Relaxed surfaces of PtPd2 (Immm)

Miller indices refer to the conventional cell with roughly a = 2.8 Å, b = 3.9 Å, c = 8.3 Å. A slab's termination, or an adsorbate's site, needn't be the most stable one. Unless it was free, the lattice is the bulk crystal's, which may come from another functional.

A (013) slab (14 Pd and 7 Pt atoms), relaxed in r2SCAN+rVV10:
21
Lattice="2.7488 0 0 1.3744 7.1735 0 0 0 27.8087" pbc="T T F"
Pd 2.749 1.583 7.123
Pd 1.374 4.025 7.127
Pt 2.749 6.388 7.164
Pd 2.749 0.021 9.425
Pt 1.374 2.408 9.372
Pd 2.749 4.796 9.424
Pd 2.749 3.195 11.639
Pd 1.374 0.81 11.662
Pt 1.374 5.59 11.666
Pt 2.749 1.602 13.904
Pd 1.374 3.989 13.9
Pd 2.749 6.388 13.909
Pd 1.374 2.394 16.147
Pt 2.749 4.786 16.143
Pd 2.749 0.008 16.169
Pt 1.374 0.796 18.436
Pd 2.749 3.183 18.384
Pd 1.374 5.581 18.385
Pt 1.374 3.989 20.644
Pd 2.749 1.621 20.686
Pd 2.749 6.352 20.682

A (110) slab (14 Pd and 7 Pt atoms), relaxed in r2SCAN+rVV10:
21
Lattice="4.779 0 0 -2.3926 4.137 0 0 0 27.7673" pbc="T T F"
Pd 2.41 1.416 7.094
Pd 0.019 2.796 7.094
Pt 0.033 0.058 7.186
Pt 0.802 1.39 9.396
Pd 3.187 2.751 9.392
Pd 0.785 4.136 9.392
Pd 3.97 1.354 11.641
Pt 1.577 2.733 11.627
Pd -0.815 4.114 11.641
Pd 2.369 1.356 13.884
Pd -0.013 2.73 13.884
Pt 2.372 4.111 13.884
Pt 0.78 1.352 16.14
Pd 3.166 2.731 16.126
Pd 0.78 4.108 16.126
Pd 3.949 1.335 18.375
Pt 1.555 2.695 18.371
Pd -0.821 4.086 18.375
Pt 2.323 4.028 20.581
Pd 2.337 1.29 20.673
Pd -0.054 2.669 20.673

A (001) slab (8 Pd and 4 Pt atoms), relaxed in r2SCAN+rVV10:
12
Lattice="2.7488 0 0 0 3.9057 0 0 0 29.452" pbc="T T F"
Pd 0 0 7.226
Pt 1.374 1.953 8.452
Pd 0 0 9.911
Pd 1.374 1.953 11.278
Pt 0 0 12.656
Pd 1.374 1.953 14.038
Pd 0 0 15.414
Pt 1.374 1.953 16.796
Pd 0 0 18.174
Pd 1.374 1.953 19.541
Pt 0 0 21
Pd 1.374 1.953 22.226

A (015) slab (20 Pd and 10 Pt atoms), relaxed in r2SCAN+rVV10:
30
Lattice="2.7488 0 0 1.3744 10.6055 0 0 0 29.0108" pbc="T T F"
Pd 1.374 9.393 7.26
Pt 2.749 7.128 7.72
Pd 1.374 4.856 8.125
Pd 2.749 2.534 8.587
Pt 1.374 0.249 9.071
Pd 1.374 8.488 9.766
Pd 2.749 6.104 10.234
Pt 1.374 3.748 10.658
Pd 2.749 1.432 11.161
Pd 2.749 9.753 11.748
Pt 1.374 7.398 12.241
Pd 2.749 5.023 12.701
Pd 1.374 2.683 13.216
Pt 2.749 0.375 13.769
Pd 2.749 8.642 14.276
Pd 1.374 6.288 14.734
Pt 2.749 3.95 15.241
Pd 1.374 1.641 15.795
Pd 1.374 9.907 16.31
Pt 2.749 7.531 16.77
Pd 1.374 5.177 17.263
Pd 2.749 2.892 17.85
Pt 1.374 0.577 18.352
Pd 1.374 8.826 18.777
Pd 2.749 6.442 19.245
Pt 1.374 4.076 19.94
Pd 2.749 1.79 20.424
Pd 2.749 10.074 20.886
Pt 1.374 7.802 21.291
Pd 2.749 5.536 21.751

A (012) slab (20 Pd and 10 Pt atoms), relaxed in r2SCAN+rVV10:
30
Lattice="2.7488 0 0 0 11.3826 0 0 0 28.0153" pbc="T T F"
Pd 0 7.502 7.279
Pt 1.374 9.791 7.696
Pd 0 0.704 8.08
Pd 1.374 3.069 8.498
Pt 0 5.374 8.91
Pd 1.374 7.706 9.595
Pd 0 10.082 10.062
Pt 1.374 1.05 10.447
Pd 0 3.375 10.889
Pd 1.374 5.683 11.372
Pt 0 8.037 11.917
Pd 1.374 10.398 12.397
Pd 0 1.359 12.816
Pt 1.374 3.685 13.264
Pd 0 6.025 13.753
Pd 1.374 8.386 14.262
Pt 0 10.725 14.752
Pd 1.374 1.669 15.2
Pd 0 4.013 15.618
Pt 1.374 6.374 16.098
Pd 0 8.728 16.643
Pd 1.374 11.036 17.127
Pt 0 1.979 17.568
Pd 1.374 4.328 17.954
Pd 0 6.704 18.42
Pt 1.374 9.037 19.105
Pd 0 11.342 19.517
Pd 1.374 2.324 19.935
Pt 0 4.62 20.319
Pd 1.374 6.909 20.736
